Relaxed structures from a DFT study of HCl adsorbed on bare GaP(110)

They can include metastable forms and reference structures, such as a clean host or a free molecule. Learned potentials proposed many of the starting structures, and made any amorphous part.

A slab (ClGa30HP30), relaxed in r2SCAN+rVV10 with the first 24 atoms held:
62
Lattice="11.5331 0 0 0 10.8735 0 0 0 25" pbc="T T F"
P 1.923 1.507 5
P 5.767 1.509 5
P 9.61 1.507 5
P 1.922 6.945 5.001
P 5.767 6.945 5
P 9.611 6.945 5.001
Ga 0 0.376 5.609
Ga 3.845 0.375 5.609
Ga 7.688 0.375 5.609
Ga 0 5.812 5.609
Ga 3.845 5.813 5.609
Ga 7.689 5.813 5.609
Ga 1.923 2.694 7.054
Ga 5.767 2.695 7.055
Ga 9.611 2.694 7.054
P 0 4.058 7.123
P 3.844 4.06 7.124
P 7.689 4.06 7.124
Ga 1.922 8.131 7.055
Ga 5.767 8.131 7.055
Ga 9.611 8.131 7.055
P 0 9.496 7.125
P 3.844 9.496 7.125
P 7.689 9.496 7.125
P 1.928 1.367 9.039
P 5.761 1.374 9.038
P 9.606 1.382 9.044
Ga 0.018 5.448 9.032
Ga 3.85 5.437 9.049
Ga 7.672 5.441 9.04
P 9.611 6.803 9.029
Ga 11.53 0.003 9.056
P 1.931 6.827 9.053
P 5.763 6.828 9.056
Ga 3.849 10.86 9.059
Ga 7.682 10.872 9.062
P 0.005 4.028 10.919
P 7.675 4.026 10.936
Ga 9.578 8.223 10.914
Ga 1.939 2.672 11.025
P 3.855 4.041 10.953
Ga 1.923 8.149 11.038
Ga 5.795 8.155 11.045
P 0.002 9.518 11.007
P 3.852 9.503 11.009
P 7.677 9.562 11.002
Ga 5.765 2.631 11.059
Ga 9.603 2.654 11.061
Ga 3.88 0.402 12.537
Ga 11.515 0.428 12.53
Ga 0.177 5.7 12.466
Ga 7.49 5.704 12.485
Ga 3.848 5.774 12.478
P 9.605 6.7 12.79
Ga 7.719 0.157 12.886
P 1.934 1.528 13.092
P 5.794 1.516 13.111
P 9.611 1.554 13.105
P 1.952 6.951 13.123
P 5.718 6.961 13.137
H 9.589 7.574 13.9
Cl 7.851 9.605 14.585

A slab (ClGa30HP30), relaxed in r2SCAN+rVV10 with the first 24 atoms held:
62
Lattice="11.5331 0 0 0 10.8735 0 0 0 25" pbc="T T F"
P 1.923 1.507 5
P 5.767 1.509 5
P 9.61 1.507 5
P 1.922 6.945 5.001
P 5.767 6.945 5
P 9.611 6.945 5.001
Ga 0 0.376 5.609
Ga 3.845 0.375 5.609
Ga 7.688 0.375 5.609
Ga 0 5.812 5.609
Ga 3.845 5.813 5.609
Ga 7.689 5.813 5.609
Ga 1.923 2.694 7.054
Ga 5.767 2.695 7.055
Ga 9.611 2.694 7.054
P 0 4.058 7.123
P 3.844 4.06 7.124
P 7.689 4.06 7.124
Ga 1.922 8.131 7.055
Ga 5.767 8.131 7.055
Ga 9.611 8.131 7.055
P 0 9.496 7.125
P 3.844 9.496 7.125
P 7.689 9.496 7.125
Ga 3.844 0.002 9.048
Ga 7.691 0.001 9.048
P 1.922 1.381 9.048
P 5.768 1.379 9.046
P 9.611 1.381 9.044
Ga 0.001 5.438 9.045
Ga 3.844 5.44 9.045
Ga 7.686 5.442 9.044
P 1.922 6.819 9.047
P 5.765 6.821 9.046
P 9.61 6.817 9.045
Ga 0.001 0 9.051
Ga 1.921 2.691 11.04
Ga 5.768 2.697 11.032
Ga 9.606 2.694 11.032
P 3.845 4.054 10.961
P 7.689 4.063 10.963
P 11.532 4.053 10.963
Ga 1.919 8.131 11.039
Ga 5.768 8.135 11.036
Ga 9.615 8.133 11.031
P -0.001 9.497 10.967
P 3.843 9.495 10.972
P 7.691 9.498 10.974
Ga 3.841 0.374 12.489
Ga 7.688 0.381 12.49
Ga 0.008 5.803 12.479
Ga 3.854 5.803 12.477
Ga 7.69 5.811 12.484
Ga 11.516 0.31 12.567
P 1.916 1.502 13.087
P 5.762 1.512 13.09
P 9.603 1.524 13.08
P 1.933 6.929 13.089
P 5.769 6.944 13.093
P 9.62 6.939 13.087
Cl 11.479 9.691 14.892
H 0.543 10.68 15.46

A slab (ClGa30HP30), relaxed in r2SCAN+rVV10 with the first 24 atoms held:
62
Lattice="11.5331 0 0 0 10.8735 0 0 0 25" pbc="T T F"
P 1.923 1.507 5
P 5.767 1.509 5
P 9.61 1.507 5
P 1.922 6.945 5.001
P 5.767 6.945 5
P 9.611 6.945 5.001
Ga 0 0.376 5.609
Ga 3.845 0.375 5.609
Ga 7.688 0.375 5.609
Ga 0 5.812 5.609
Ga 3.845 5.813 5.609
Ga 7.689 5.813 5.609
Ga 1.923 2.694 7.054
Ga 5.767 2.695 7.055
Ga 9.611 2.694 7.054
P 0 4.058 7.123
P 3.844 4.06 7.124
P 7.689 4.06 7.124
Ga 1.922 8.131 7.055
Ga 5.767 8.131 7.055
Ga 9.611 8.131 7.055
P 0 9.496 7.125
P 3.844 9.496 7.125
P 7.689 9.496 7.125
Ga 0.002 0.002 9.047
Ga 7.688 0.002 9.048
P 1.923 1.381 9.044
P 5.766 1.381 9.048
P 9.612 1.381 9.046
Ga 3.845 5.439 9.045
Ga 7.689 5.441 9.044
Ga 11.53 5.441 9.043
P 1.921 6.817 9.045
P 5.766 6.819 9.047
P 9.61 6.822 9.046
Ga 3.845 0 9.051
Ga 1.917 2.693 11.033
Ga 5.766 2.693 11.04
Ga 9.612 2.697 11.033
P 0 4.064 10.963
P 3.843 4.054 10.963
P 7.689 4.056 10.961
Ga 1.926 8.133 11.031
Ga 5.763 8.132 11.038
Ga 9.612 8.136 11.036
P 0.002 9.499 10.973
P 3.843 9.498 10.968
P 7.687 9.496 10.972
Ga 7.686 0.374 12.49
Ga 11.531 0.381 12.49
Ga 0.001 5.812 12.483
Ga 3.852 5.804 12.479
Ga 7.699 5.804 12.477
Ga 3.827 0.311 12.568
P 1.913 1.523 13.082
P 5.761 1.502 13.086
P 9.606 1.513 13.091
P 1.93 6.94 13.088
P 5.776 6.93 13.088
P 9.614 6.946 13.092
Cl 3.82 9.705 14.901
H 4.44 10.695 15.444

A slab (ClGa30HP30), relaxed in r2SCAN+rVV10 with the first 24 atoms held:
62
Lattice="11.5331 0 0 0 10.8735 0 0 0 25" pbc="T T F"
P 1.923 1.507 5
P 5.767 1.509 5
P 9.61 1.507 5
P 1.922 6.945 5.001
P 5.767 6.945 5
P 9.611 6.945 5.001
Ga 0 0.376 5.609
Ga 3.845 0.375 5.609
Ga 7.688 0.375 5.609
Ga 0 5.812 5.609
Ga 3.845 5.813 5.609
Ga 7.689 5.813 5.609
Ga 1.923 2.694 7.054
Ga 5.767 2.695 7.055
Ga 9.611 2.694 7.054
P 0 4.058 7.123
P 3.844 4.06 7.124
P 7.689 4.06 7.124
Ga 1.922 8.131 7.055
Ga 5.767 8.131 7.055
Ga 9.611 8.131 7.055
P 0 9.496 7.125
P 3.844 9.496 7.125
P 7.689 9.496 7.125
Ga 0 0.002 9.048
Ga 7.686 0.001 9.048
P 1.922 1.381 9.048
P 5.766 1.381 9.044
P 9.609 1.379 9.045
Ga 0 5.44 9.044
Ga 3.843 5.439 9.046
Ga 7.691 5.442 9.044
P 1.922 6.819 9.047
P 5.767 6.817 9.045
P 9.612 6.821 9.046
Ga 3.844 0 9.051
Ga 1.922 2.692 11.039
Ga 5.771 2.693 11.033
Ga 9.608 2.697 11.031
P 3.845 4.053 10.964
P 7.688 4.063 10.963
P 11.532 4.055 10.96
Ga 1.925 8.131 11.039
Ga 5.761 8.133 11.032
Ga 9.609 8.135 11.036
P 0.001 9.495 10.972
P 3.844 9.497 10.968
P 7.686 9.498 10.974
Ga 0.001 0.375 12.489
Ga 7.689 0.381 12.49
Ga 3.835 5.803 12.48
Ga 7.686 5.811 12.484
Ga 11.522 5.803 12.476
Ga 3.859 0.31 12.568
P 1.926 1.503 13.086
P 5.773 1.523 13.081
P 9.614 1.512 13.09
P 1.911 6.929 13.088
P 5.757 6.939 13.088
P 9.607 6.944 13.093
Cl 3.873 9.702 14.9
H 3.264 10.693 15.452

A slab (ClGa30HP30), relaxed in r2SCAN+rVV10 with the first 24 atoms held:
62
Lattice="11.5331 0 0 0 10.8735 0 0 0 25" pbc="T T F"
P 1.923 1.507 5
P 5.767 1.509 5
P 9.61 1.507 5
P 1.922 6.945 5.001
P 5.767 6.945 5
P 9.611 6.945 5.001
Ga 0 0.376 5.609
Ga 3.845 0.375 5.609
Ga 7.688 0.375 5.609
Ga 0 5.812 5.609
Ga 3.845 5.813 5.609
Ga 7.689 5.813 5.609
Ga 1.923 2.694 7.054
Ga 5.767 2.695 7.055
Ga 9.611 2.694 7.054
P 0 4.058 7.123
P 3.844 4.06 7.124
P 7.689 4.06 7.124
Ga 1.922 8.131 7.055
Ga 5.767 8.131 7.055
Ga 9.611 8.131 7.055
P 0 9.496 7.125
P 3.844 9.496 7.125
P 7.689 9.496 7.125
P 1.917 1.374 9.038
P 5.762 1.382 9.044
P 9.616 1.367 9.039
Ga 0.005 5.436 9.048
Ga 3.828 5.441 9.039
Ga 7.706 5.449 9.033
P 5.767 6.803 9.029
Ga 7.685 0.003 9.056
P 1.918 6.827 9.056
P 9.62 6.827 9.053
Ga 0.005 10.86 9.059
Ga 3.837 10.871 9.063
P 3.831 4.026 10.936
P 7.694 4.028 10.919
Ga 5.733 8.223 10.913
Ga 9.627 2.671 11.024
P 0.011 4.04 10.953
Ga 9.611 8.149 11.039
Ga 1.949 8.155 11.044
P 0.007 9.504 11.009
P 7.69 9.518 11.007
P 3.832 9.561 11.002
Ga 1.921 2.63 11.059
Ga 5.759 2.654 11.062
Ga 0.035 0.402 12.537
Ga 7.67 0.427 12.53
Ga 3.644 5.703 12.485
Ga 7.863 5.7 12.467
Ga 0.001 5.772 12.478
P 5.758 6.7 12.79
Ga 3.873 0.155 12.888
P 1.949 1.517 13.112
P 9.622 1.528 13.091
P 5.765 1.553 13.105
P 1.871 6.96 13.136
P 9.64 6.951 13.123
H 5.744 7.578 13.898
Cl 4.004 9.605 14.587
